Relaxed structures from a DFT study of interstitial H near the interface of Al2O3 on 4H-SiC(0001)

They can include metastable forms and reference structures, such as a clean host or a free molecule. Learned potentials proposed many of the starting structures, and made any amorphous part.

A periodic cell (Al50C75H5O81Si75, net moment 1 μB), relaxed in r2SCAN:
286
Lattice="11.0974 0 0 -0.4268 11.0892 0 0.2194 0.2714 24.2736" pbc="T T T"
C 8.178 0.777 0.115
C 10.323 3.056 0.212
C 7.311 3.727 0.205
C 4.279 4.414 0.167
C 6.485 6.635 0.215
C 0.439 8.183 0.2
C 5.593 9.608 0.16
C 0.059 0.065 0.293
C 5.173 1.494 0.306
C 3.431 7.487 0.258
C 8.68 8.892 0.253
C 2.591 10.451 0.275
C 2.211 2.31 0.368
C 1.29 5.206 0.358
C 9.459 5.958 0.418
Si 6.485 0.244 0.794
Si 8.602 2.501 0.783
Si 5.606 3.248 0.834
Si 4.74 6.165 0.754
Si 1.705 6.982 0.841
Si 6.895 8.38 0.779
Si 0.455 1.817 0.878
Si 7.729 5.429 0.895
Si 3.934 9.182 0.875
Si 0.877 9.87 0.885
Si 8.999 10.662 0.851
Si 3.491 1.048 0.973
Si 2.635 4.028 0.993
Si 10.703 4.717 1.042
Si 9.915 7.677 0.98
C 6.469 0.278 2.716
C 8.595 2.507 2.715
C 5.6 3.248 2.742
C 4.739 6.201 2.696
C 1.756 6.923 2.74
C 6.916 8.42 2.703
C 3.913 9.179 2.741
C 9.025 10.651 2.75
C 3.472 1.033 2.818
C 0.488 1.781 2.773
C 2.617 3.994 2.839
C 7.733 5.454 2.782
C 9.886 7.688 2.835
C 0.929 9.89 2.792
C 10.717 4.721 2.874
Si 5.201 7.923 3.345
Si 1.755 0.536 3.412
Si 9.861 1.291 3.387
Si 6.889 2.01 3.359
Si 3.912 2.763 3.43
Si 8.995 4.219 3.427
Si 6.02 4.974 3.381
Si 3.053 5.724 3.403
Si 0.066 6.459 3.449
Si 8.166 7.186 3.402
Si 2.226 8.633 3.351
Si 10.301 9.423 3.413
Si 7.315 10.146 3.374
Si 4.343 10.885 3.4
Si 0.907 3.492 3.459
C 2.37 8.499 5.211
C 1.757 0.608 5.29
C 9.843 1.312 5.284
C 6.872 2.018 5.272
C 3.902 2.749 5.314
C 0.901 3.517 5.335
C 9.003 4.24 5.315
C 6.026 4.977 5.282
C 3.063 5.688 5.3
C 0.067 6.47 5.329
C 8.172 7.197 5.297
C 5.219 7.916 5.26
C 10.23 9.424 5.29
C 7.287 10.157 5.277
C 4.315 10.881 5.292
H 1.64 9.225 5.549
Si 6.445 0.296 5.912
Si 3.467 1.028 5.93
Si 8.565 2.523 5.927
Si 5.608 3.256 5.919
Si 2.622 3.978 5.938
Si 10.714 4.743 5.945
Si 7.728 5.478 5.924
Si 4.761 6.207 5.92
Si 1.788 6.891 5.941
Si 9.872 7.699 5.933
Si 6.898 8.427 5.918
Si 3.964 9.143 5.917
Si 8.975 10.684 5.936
Si 0.444 1.802 5.957
Si 0.451 10.345 6.166
C 6.433 0.298 7.801
C 3.454 1.042 7.811
C 0.471 1.807 7.846
C 8.565 2.523 7.821
C 5.606 3.268 7.808
C 2.616 4 7.824
C 10.711 4.746 7.829
C 7.732 5.489 7.808
C 4.749 6.221 7.812
C 1.761 6.947 7.823
C 9.862 7.714 7.809
C 6.87 8.434 7.809
C 3.89 9.17 7.811
C 8.974 10.665 7.828
C 0.898 9.912 7.89
Si 5.168 1.541 8.43
Si 4.325 4.496 8.443
Si 9.434 5.993 8.45
Si 8.121 0.796 8.454
Si 2.185 2.282 8.46
Si 10.273 3.019 8.454
Si 7.306 3.781 8.46
Si 1.327 5.222 8.462
Si 6.457 6.71 8.459
Si 3.466 7.448 8.455
Si 0.471 8.171 8.458
Si 8.568 8.938 8.453
Si 5.596 9.663 8.462
Si 2.614 10.412 8.458
Si 10.688 11.165 8.46
C 8.107 0.791 10.349
C 5.169 1.556 10.303
C 10.26 2.998 10.334
C 4.323 4.492 10.339
C 9.45 6.008 10.322
C 6.461 6.707 10.348
C 8.568 8.943 10.33
C 10.711 11.134 10.348
C 2.193 2.283 10.369
C 7.314 3.804 10.377
C 1.325 5.208 10.367
C 3.451 7.446 10.354
C 0.478 8.165 10.352
C 5.58 9.658 10.37
C 2.607 10.426 10.363
Si 0.467 1.775 10.924
Si 8.544 2.512 10.91
Si 5.615 3.271 10.93
Si 8.985 10.665 10.928
Si 6.396 0.299 10.987
Si 3.483 1.068 10.968
Si 2.62 4.007 10.955
Si 10.685 4.737 10.953
Si 7.781 5.546 11.042
Si 4.758 6.222 10.953
Si 1.747 6.923 10.972
Si 9.852 7.728 10.971
Si 6.868 8.426 11.007
Si 3.872 9.166 10.965
Si 0.898 9.89 10.957
H 0.506 1.745 12.399
H 4.723 6.196 12.445
O 10.586 4.686 12.538
O 6.172 0.345 12.618
O 3.628 1.156 12.646
O 8.424 2.457 12.572
O 5.602 3.201 12.602
O 2.77 4.023 12.636
O 1.831 6.875 12.637
O 9.744 7.904 12.626
O 6.904 8.289 12.607
O 3.749 9.253 12.62
O 0.884 9.69 12.604
O 9.054 10.742 12.563
O 8.004 5.704 12.676
Al 4.244 10.829 13.482
Al 4.005 2.909 13.57
Al 8.112 7.438 13.566
Al 9.348 4.133 13.662
Al 2.005 8.495 13.679
Al 10.165 9.449 13.699
Al 9.562 1.064 13.76
Al 6.9 2.378 13.763
Al 2.55 5.439 13.93
O 10.319 2.643 14.138
O 10.488 11.142 14.409
O 7.959 1.042 14.613
O 5.141 1.962 14.643
O 7.733 3.785 14.6
O 8.696 8.923 14.624
O 2.715 10.159 14.604
O 3.933 4.408 14.732
O 2.876 7.101 14.731
O 0.467 8.765 14.779
O 2.041 1.712 14.873
Al 1.102 11.084 14.871
O 1.262 4.574 14.96
Al 0.704 2.827 15.051
O 9.758 5.256 15.052
O 5.154 10.468 15.139
O 7.613 6.835 15.243
Al 7.936 5.152 15.734
Al 6.687 11.187 15.782
Al 0.133 5.512 15.979
Al 3.825 9.625 16.069
Al 8.145 8.393 16.226
Al 4.743 1.391 16.251
Al 4.443 4.412 16.417
Al 2.842 7.176 16.489
O 10.958 2.404 16.628
O 0.978 6.903 16.637
Al 0.373 8.629 16.605
O 0.591 10.697 16.614
O 6.233 4.399 16.761
O 4.534 8.011 16.824
O 6.401 1.389 16.898
O 2.315 8.897 16.853
O 7.367 10.021 16.902
O 3.472 11.134 17.027
O 4.056 2.791 17.135
O 9.703 8.466 17.153
O 8.884 5.071 17.319
O 3.255 5.547 17.267
Al 0.232 0.96 17.562
O 0.343 4.715 17.635
Al 6.851 2.958 17.69
Al 10.036 3.579 17.747
O 7.292 7.45 17.72
Al 1.92 10.459 17.856
O 8.53 2.631 18.086
Al 5.627 7.78 18.207
O 1.845 1.12 18.377
Al 1.877 5.18 18.409
Al 8.646 6.484 18.362
O 9.657 11.226 18.538
Al 3.286 2.128 18.577
O 0.583 9.076 18.613
Al 7.124 10.314 18.685
O 5.544 9.485 18.885
Al 9.902 9.081 18.977
O 10.638 2.613 19.221
O 2.384 3.569 19.2
Al 9.152 1.464 19.397
O 6.164 3.46 19.355
O 9.829 7.241 19.421
O 2.687 10.019 19.357
O 4.606 1.192 19.469
O 5.36 6.458 19.513
O 7.372 0.814 19.554
O 8.189 9.298 19.61
O 1.694 6.444 19.679
Al 4.307 10.473 19.667
O 8.137 5.51 19.765
Al 1.786 8.422 19.823
Al 6.476 5.116 19.94
Al 1.019 2.832 20.099
Al 5.928 2.044 20.448
O 3.397 8.139 20.58
Al 9.44 6.282 20.921
O 10.213 9.703 20.939
O 1.522 1.363 21.035
Al 4.426 6.894 21.061
O 9.628 1.166 21.199
O 0.676 4.176 21.171
Al 1.507 5.806 21.42
Al 8.527 9.181 21.404
O 4.523 10.332 21.43
Al 11.162 0.261 21.487
O 1.375 9.075 21.513
O 4.429 2.552 21.598
O 3.424 5.467 21.594
O 11.028 6.837 21.735
O 8.291 7.392 21.711
O 7.211 2.336 21.787
O 6.449 5.143 21.778
O 5.739 7.88 21.844
O 9.254 4.682 22.01
Al 3.034 9.328 22.027
O 7.283 10.36 21.957
Al 2.992 1.433 22.117
Al 8.269 0.942 22.377
Al 7.661 3.953 22.514
Al 0.004 8.516 22.526
Al 5.768 9.599 22.471
Al 3.94 4.058 22.607
Al 6.89 6.782 22.562
Al 10.848 4.183 22.722
O 2.757 10.95 23.024
O 0.402 0.331 23.141
O 3.525 8.021 23.099
O 9.378 9.143 23.111
O 2.606 2.807 23.167
O 1.234 5.23 23.205
H 5.366 1.758 23.485
H 9.73 6.278 23.605

A periodic cell (Al50C75H5O81Si75, charge +1), relaxed in r2SCAN:
286
Lattice="11.0974 0 0 -0.4268 11.0892 0 0.2194 0.2714 24.2736" pbc="T T T"
C 8.163 0.78 0.118
C 10.312 3.062 0.218
C 7.301 3.729 0.208
C 4.269 4.42 0.171
C 6.471 6.638 0.217
C 0.422 8.19 0.195
C 5.574 9.611 0.172
C 0.041 0.076 0.287
C 5.16 1.499 0.313
C 3.417 7.496 0.271
C 8.662 8.897 0.257
C 2.574 10.459 0.276
C 2.201 2.318 0.374
C 1.278 5.214 0.365
C 9.446 5.961 0.422
Si 6.472 0.248 0.793
Si 8.592 2.504 0.783
Si 5.595 3.253 0.834
Si 4.728 6.17 0.753
Si 1.687 6.994 0.839
Si 6.879 8.382 0.78
Si 8.983 10.667 0.846
Si 0.444 1.824 0.876
Si 7.717 5.431 0.893
Si 3.914 9.191 0.883
Si 0.855 9.881 0.862
Si 3.478 1.054 0.977
Si 2.626 4.038 0.993
Si 10.691 4.722 1.043
Si 9.9 7.681 0.975
C 6.457 0.281 2.722
C 8.588 2.507 2.723
C 5.59 3.252 2.746
C 4.726 6.208 2.702
C 6.896 8.423 2.709
C 3.46 1.039 2.829
C 0.479 1.789 2.777
C 2.608 4.01 2.845
C 7.721 5.455 2.784
C 1.736 6.938 2.756
C 9.87 7.69 2.836
C 3.881 9.184 2.768
C 0.896 9.908 2.764
C 9.009 10.655 2.751
C 10.707 4.727 2.879
Si 5.181 7.927 3.342
Si 2.167 8.657 3.324
Si 1.738 0.544 3.407
Si 9.855 1.291 3.389
Si 6.881 2.015 3.36
Si 3.903 2.774 3.43
Si 8.985 4.22 3.427
Si 6.009 4.978 3.382
Si 3.04 5.743 3.404
Si 0.047 6.463 3.449
Si 8.149 7.186 3.399
Si 10.278 9.425 3.401
Si 7.304 10.147 3.37
Si 4.338 10.894 3.401
Si 0.9 3.498 3.455
H 2.502 9.775 5.207
C 1.74 0.535 5.31
C 9.859 1.293 5.294
C 6.874 2.02 5.274
C 3.891 2.768 5.316
C 0.906 3.504 5.333
C 9.004 4.24 5.317
C 6.014 4.979 5.286
C 3.038 5.753 5.306
C 0.067 6.483 5.333
C 8.155 7.191 5.296
C 5.198 7.915 5.263
C 2.18 8.712 5.255
C 10.254 9.424 5.297
C 7.295 10.15 5.277
C 4.319 10.883 5.305
Si 6.46 0.302 5.92
Si 3.46 1.046 5.94
Si 0.464 1.784 5.943
Si 8.573 2.517 5.931
Si 5.606 3.257 5.925
Si 2.611 4.005 5.943
Si 10.716 4.736 5.949
Si 7.721 5.471 5.929
Si 4.755 6.205 5.933
Si 9.851 7.694 5.935
Si 6.897 8.427 5.925
Si 8.984 10.666 5.924
Si 1.76 6.938 5.974
Si 4.028 9.145 5.977
Si 0.783 9.944 5.975
C 6.444 0.293 7.803
C 3.461 1.04 7.813
C 0.477 1.775 7.823
C 8.569 2.517 7.819
C 5.608 3.264 7.81
C 2.615 4.002 7.825
C 10.717 4.736 7.828
C 7.732 5.482 7.809
C 4.749 6.218 7.819
C 1.762 6.959 7.833
C 9.86 7.703 7.808
C 6.872 8.431 7.811
C 3.894 9.164 7.83
C 0.898 9.898 7.825
C 9.001 10.658 7.808
Si 5.176 1.538 8.437
Si 10.279 3.002 8.448
Si 8.138 0.791 8.451
Si 2.188 2.276 8.457
Si 7.309 3.774 8.467
Si 4.327 4.49 8.453
Si 1.327 5.219 8.469
Si 9.434 5.982 8.455
Si 6.46 6.703 8.468
Si 3.472 7.438 8.476
Si 0.462 8.171 8.469
Si 8.576 8.93 8.452
Si 5.61 9.663 8.479
Si 2.608 10.414 8.459
Si 10.71 11.139 8.454
C 8.117 0.782 10.341
C 5.174 1.549 10.303
C 10.269 2.987 10.326
C 4.325 4.487 10.344
C 9.453 6 10.322
C 8.571 8.937 10.326
C 10.725 11.116 10.33
C 2.196 2.279 10.362
C 7.317 3.796 10.379
C 1.327 5.206 10.367
C 6.463 6.702 10.351
C 3.455 7.441 10.364
C 0.479 8.16 10.352
C 5.585 9.654 10.374
C 2.607 10.418 10.356
Si 0.473 1.764 10.917
Si 8.55 2.503 10.911
Si 5.617 3.265 10.94
Si 8.992 10.656 10.925
Si 6.403 0.296 10.992
Si 3.486 1.063 10.967
Si 2.622 4.002 10.961
Si 10.687 4.728 10.953
Si 7.783 5.539 11.047
Si 4.763 6.216 10.964
Si 1.748 6.918 10.981
Si 9.853 7.72 10.976
Si 6.872 8.42 11.011
Si 3.877 9.164 10.972
Si 0.904 9.879 10.963
H 0.507 1.717 12.39
O 10.583 4.674 12.534
H 4.731 6.19 12.454
O 6.18 0.347 12.618
O 3.625 1.146 12.639
O 8.427 2.444 12.568
O 5.597 3.192 12.608
O 2.765 4.016 12.637
O 1.828 6.872 12.639
O 9.745 7.899 12.625
O 6.907 8.288 12.607
O 3.759 9.258 12.618
O 0.889 9.68 12.603
O 9.068 10.739 12.555
O 8.002 5.704 12.675
Al 4.251 10.83 13.492
Al 3.991 2.894 13.582
Al 8.112 7.434 13.573
Al 9.353 4.124 13.671
Al 1.999 8.487 13.695
Al 10.17 9.44 13.708
Al 9.567 1.056 13.764
Al 6.901 2.366 13.764
Al 2.551 5.431 13.942
O 10.326 2.635 14.134
O 10.5 11.135 14.404
O 7.962 1.033 14.611
O 5.132 1.938 14.639
O 7.735 3.776 14.596
O 8.694 8.92 14.623
O 2.712 10.155 14.603
O 3.931 4.398 14.734
O 2.875 7.095 14.733
O 0.463 8.746 14.78
O 2.053 1.723 14.86
Al 1.112 11.096 14.877
O 1.259 4.573 14.962
Al 0.706 2.827 15.056
O 9.757 5.249 15.053
O 5.159 10.452 15.136
O 7.612 6.829 15.244
Al 7.929 5.144 15.736
Al 6.687 11.179 15.782
Al 0.13 5.511 15.984
Al 3.828 9.619 16.071
Al 8.143 8.389 16.228
Al 4.743 1.389 16.258
Al 4.443 4.41 16.421
Al 2.843 7.172 16.494
O 10.96 2.397 16.628
O 0.979 6.897 16.645
Al 0.374 8.624 16.609
O 0.594 10.7 16.612
O 6.235 4.394 16.756
O 4.533 8.008 16.824
O 6.403 1.385 16.895
O 2.313 8.894 16.851
O 7.367 10.016 16.905
O 3.475 11.129 17.026
O 4.057 2.789 17.138
O 9.703 8.465 17.151
O 8.881 5.065 17.319
O 3.255 5.544 17.268
Al 0.234 0.958 17.569
O 0.339 4.71 17.636
Al 6.853 2.954 17.688
Al 10.034 3.574 17.746
O 7.292 7.447 17.72
Al 1.922 10.458 17.855
O 8.53 2.622 18.083
Al 5.627 7.779 18.204
O 1.848 1.117 18.379
Al 1.873 5.181 18.407
Al 8.643 6.478 18.362
O 9.661 11.219 18.545
Al 3.283 2.132 18.581
O 0.578 9.077 18.613
Al 7.117 10.312 18.686
O 5.54 9.481 18.889
Al 9.895 9.079 18.971
O 10.636 2.608 19.222
O 2.381 3.572 19.203
Al 9.149 1.46 19.395
O 6.163 3.457 19.353
O 9.822 7.243 19.422
O 2.688 10.01 19.355
O 4.601 1.191 19.473
O 5.358 6.454 19.51
O 7.366 0.812 19.557
O 8.185 9.302 19.613
O 1.688 6.444 19.679
Al 4.304 10.473 19.666
O 8.134 5.507 19.768
Al 1.78 8.422 19.823
Al 6.473 5.112 19.937
Al 1.016 2.835 20.1
Al 5.927 2.041 20.444
O 3.384 8.133 20.595
Al 9.432 6.283 20.92
O 1.518 1.365 21.037
Al 4.423 6.887 21.046
O 10.206 9.694 20.958
O 9.618 1.161 21.198
O 0.674 4.176 21.178
Al 1.501 5.81 21.418
Al 8.512 9.182 21.404
O 4.511 10.332 21.433
Al 11.156 0.262 21.481
O 1.367 9.084 21.514
O 4.424 2.555 21.601
O 3.417 5.471 21.6
O 11.019 6.838 21.736
O 8.282 7.392 21.715
O 7.202 2.335 21.792
O 6.44 5.141 21.78
O 5.724 7.876 21.85
O 9.246 4.683 22.017
Al 3.026 9.33 22.026
O 7.267 10.357 21.967
Al 2.987 1.438 22.114
Al 8.258 0.94 22.371
Al 7.653 3.952 22.511
Al -0.014 8.524 22.508
Al 5.751 9.595 22.475
Al 3.937 4.061 22.605
Al 6.88 6.78 22.559
Al 10.84 4.187 22.722
O 2.752 10.957 23.031
O 0.383 0.359 23.138
O 3.516 8.043 23.12
O 9.36 9.148 23.119
O 2.604 2.809 23.176
O 1.224 5.238 23.214
H 5.35 1.762 23.492
H 9.72 6.278 23.608

A periodic cell (Al50C75H5O81Si75, net moment 1 μB), relaxed in r2SCAN:
286
Lattice="11.0974 0 0 -0.4268 11.0892 0 0.2194 0.2714 24.2736" pbc="T T T"
C 8.171 0.798 0.115
C 10.316 3.082 0.218
C 7.304 3.745 0.212
C 4.272 4.437 0.173
C 6.476 6.653 0.221
C 0.429 8.205 0.204
C 5.586 9.63 0.162
C 0.045 0.095 0.275
C 5.166 1.517 0.309
C 3.422 7.514 0.274
C 8.671 8.912 0.255
C 2.58 10.477 0.267
C 2.203 2.336 0.37
C 1.284 5.238 0.382
C 9.45 5.978 0.425
Si 6.48 0.266 0.794
Si 8.598 2.52 0.788
Si 5.598 3.27 0.841
Si 4.73 6.187 0.762
Si 6.885 8.399 0.783
Si 8.991 10.682 0.848
Si 0.447 1.84 0.875
Si 7.721 5.447 0.902
Si 1.696 7.02 0.873
Si 3.925 9.213 0.876
Si 0.859 9.905 0.859
Si 3.482 1.072 0.973
Si 2.628 4.053 1
Si 9.906 7.697 0.985
Si 10.695 4.74 1.053
C 6.468 0.301 2.716
C 8.593 2.522 2.722
C 5.594 3.269 2.75
C 4.726 6.225 2.704
C 6.899 8.438 2.708
C 3.901 9.219 2.742
C 0.897 9.946 2.742
C 9.015 10.667 2.749
C 3.465 1.062 2.819
C 0.478 1.806 2.767
C 2.607 4.027 2.846
C 7.724 5.47 2.789
C 1.747 6.988 2.796
C 9.875 7.706 2.841
C 10.71 4.744 2.882
Si 5.176 7.95 3.349
Si 1.744 0.57 3.407
Si 9.86 1.301 3.391
Si 6.887 2.03 3.364
Si 3.904 2.79 3.437
Si 8.988 4.232 3.436
Si 6.009 4.996 3.39
Si 3.038 5.762 3.416
Si 8.152 7.203 3.407
Si 2.193 8.746 3.35
Si 10.294 9.442 3.409
Si 7.31 10.161 3.372
Si 4.346 10.92 3.401
Si 0.898 3.508 3.457
Si 0.054 6.481 3.463
C 2.243 8.922 5.208
C 1.747 0.584 5.3
C 9.858 1.292 5.295
C 6.878 2.029 5.275
C 3.9 2.76 5.319
C 0.893 3.489 5.327
C 8.986 4.226 5.322
C 6.012 4.995 5.29
C 3.071 5.689 5.3
C -0.008 6.441 5.33
C 8.151 7.206 5.301
C 5.164 7.946 5.265
C 10.3 9.434 5.301
C 7.305 10.156 5.276
C 4.346 10.926 5.291
H 1.995 7.915 5.523
Si 6.466 0.311 5.914
Si 3.469 1.043 5.926
Si 0.464 1.782 5.94
Si 8.568 2.511 5.932
Si 5.606 3.265 5.924
Si 7.721 5.478 5.93
Si 4.746 6.227 5.932
Si 9.857 7.709 5.938
Si 6.871 8.435 5.919
Si 3.935 9.216 5.919
Si 0.89 9.97 5.93
Si 9.005 10.656 5.92
Si 2.602 3.97 5.962
Si 10.697 4.701 5.969
Si 1.607 6.348 6.189
C 6.443 0.288 7.802
C 3.463 1.028 7.811
C 0.474 1.766 7.828
C 8.565 2.505 7.823
C 5.61 3.261 7.813
C 7.727 5.48 7.813
C 4.74 6.213 7.821
C 9.86 7.697 7.813
C 6.866 8.428 7.81
C 3.886 9.165 7.813
C 0.906 9.896 7.813
C 9.002 10.649 7.807
C 2.624 3.967 7.852
C 10.69 4.712 7.856
C 1.751 6.931 7.914
Si 8.135 0.778 8.447
Si 5.174 1.531 8.431
Si 8.571 8.924 8.447
Si 10.717 11.123 8.443
Si 2.192 2.251 8.465
Si 10.27 2.983 8.459
Si 7.309 3.768 8.464
Si 4.326 4.48 8.457
Si 1.316 5.174 8.489
Si 9.429 5.974 8.462
Si 6.453 6.701 8.464
Si 3.467 7.442 8.466
Si 0.464 8.174 8.463
Si 5.593 9.655 8.464
Si 2.608 10.4 8.455
C 8.113 0.772 10.343
C 5.172 1.542 10.304
C 10.265 2.97 10.34
C 9.451 5.993 10.332
C 8.566 8.929 10.325
C 10.722 11.104 10.327
C 2.192 2.261 10.374
C 7.317 3.789 10.382
C 4.323 4.479 10.352
C 1.32 5.179 10.396
C 6.459 6.695 10.352
C 3.453 7.433 10.364
C 0.475 8.155 10.357
C 5.579 9.646 10.371
C 2.606 10.41 10.361
Si 0.469 1.746 10.922
Si 8.546 2.492 10.912
Si 5.616 3.258 10.936
Si 8.99 10.646 10.919
Si 6.4 0.286 10.987
Si 3.485 1.051 10.969
Si 2.619 3.986 10.967
Si 10.682 4.714 10.964
Si 7.78 5.534 11.049
Si 4.759 6.21 10.963
Si 1.745 6.904 10.975
Si 9.851 7.715 10.975
Si 6.866 8.415 11.007
Si 3.872 9.154 10.968
Si 0.902 9.873 10.962
H 0.5 1.692 12.397
O 10.57 4.668 12.547
H 4.726 6.185 12.455
O 6.178 0.337 12.618
O 3.63 1.139 12.647
O 8.424 2.434 12.574
O 5.603 3.186 12.608
O 2.771 4.002 12.648
O 1.83 6.865 12.642
O 9.74 7.895 12.628
O 6.902 8.286 12.607
O 3.75 9.246 12.622
O 0.886 9.683 12.608
O 9.068 10.732 12.553
O 7.993 5.7 12.681
Al 4.249 10.819 13.485
Al 4.003 2.896 13.577
Al 8.107 7.431 13.568
Al 9.345 4.115 13.676
Al 2.005 8.485 13.683
Al 10.164 9.438 13.701
Al 9.561 1.051 13.757
Al 6.9 2.361 13.763
Al 2.553 5.43 13.934
O 10.319 2.628 14.143
O 10.486 11.13 14.411
O 7.959 1.03 14.614
O 5.135 1.946 14.647
O 7.73 3.772 14.603
O 8.691 8.918 14.624
O 2.713 10.149 14.605
O 3.933 4.4 14.737
O 2.877 7.093 14.735
O 0.465 8.752 14.78
O 2.04 1.706 14.873
Al 1.102 11.077 14.866
O 1.261 4.569 14.963
Al 0.703 2.821 15.055
O 9.754 5.241 15.062
O 5.157 10.45 15.135
O 7.612 6.828 15.247
Al 7.928 5.144 15.738
Al 6.681 11.18 15.783
Al 0.133 5.509 15.98
Al 3.826 9.62 16.068
Al 8.142 8.391 16.227
Al 4.735 1.393 16.26
Al 4.439 4.411 16.423
Al 2.842 7.174 16.493
O 10.96 2.405 16.635
O 0.977 6.899 16.641
Al 0.372 8.627 16.607
O 0.591 10.689 16.61
O 6.23 4.396 16.76
O 4.533 8.009 16.825
O 6.395 1.385 16.899
O 2.314 8.893 16.856
O 7.364 10.02 16.906
O 3.474 11.128 17.026
O 4.049 2.792 17.143
O 9.701 8.468 17.153
O 8.874 5.071 17.326
O 3.252 5.547 17.272
Al 0.233 0.953 17.552
O 0.336 4.719 17.637
Al 6.846 2.955 17.691
Al 10.03 3.583 17.749
O 7.288 7.453 17.722
Al 1.921 10.459 17.853
O 8.526 2.627 18.075
Al 5.625 7.785 18.208
O 1.843 1.118 18.367
Al 1.868 5.191 18.41
Al 8.64 6.484 18.365
O 9.659 11.238 18.54
Al 3.271 2.137 18.585
O 0.578 9.079 18.614
Al 7.116 10.321 18.686
O 5.537 9.49 18.888
Al 9.897 9.083 18.977
O 10.619 2.641 19.238
O 2.37 3.578 19.204
Al 9.146 1.474 19.393
O 6.161 3.467 19.355
O 9.821 7.247 19.423
O 2.684 10.022 19.358
O 4.595 1.201 19.476
O 5.355 6.465 19.516
O 7.362 0.822 19.552
O 8.183 9.308 19.61
O 1.688 6.454 19.683
Al 4.302 10.482 19.669
O 8.13 5.517 19.771
Al 1.779 8.431 19.828
Al 6.47 5.122 19.944
Al 1.002 2.858 20.111
Al 5.92 2.054 20.451
O 3.385 8.145 20.594
Al 9.43 6.293 20.925
O 10.206 9.711 20.938
O 1.516 1.382 21.026
Al 4.423 6.903 21.06
O 9.615 1.172 21.19
O 0.677 4.197 21.191
Al 1.506 5.827 21.43
Al 8.52 9.194 21.404
O 4.517 10.339 21.432
Al 11.153 0.274 21.471
O 1.366 9.091 21.518
O 4.423 2.57 21.599
O 3.42 5.481 21.599
O 11.018 6.851 21.736
O 8.281 7.406 21.713
O 7.205 2.349 21.789
O 6.44 5.153 21.783
O 5.727 7.889 21.854
O 9.247 4.7 22.017
Al 3.026 9.343 22.032
O 7.277 10.372 21.96
Al 2.98 1.458 22.113
Al 8.265 0.955 22.375
Al 7.655 3.965 22.519
Al -0.004 8.526 22.528
Al 5.762 9.612 22.474
Al 3.939 4.076 22.614
Al 6.882 6.793 22.568
Al 10.843 4.217 22.737
O 2.748 10.976 23.016
O 0.371 0.384 23.125
O 3.506 8.043 23.117
O 9.372 9.157 23.113
O 2.599 2.832 23.168
O 1.228 5.275 23.224
H 5.361 1.783 23.489
H 9.72 6.296 23.611
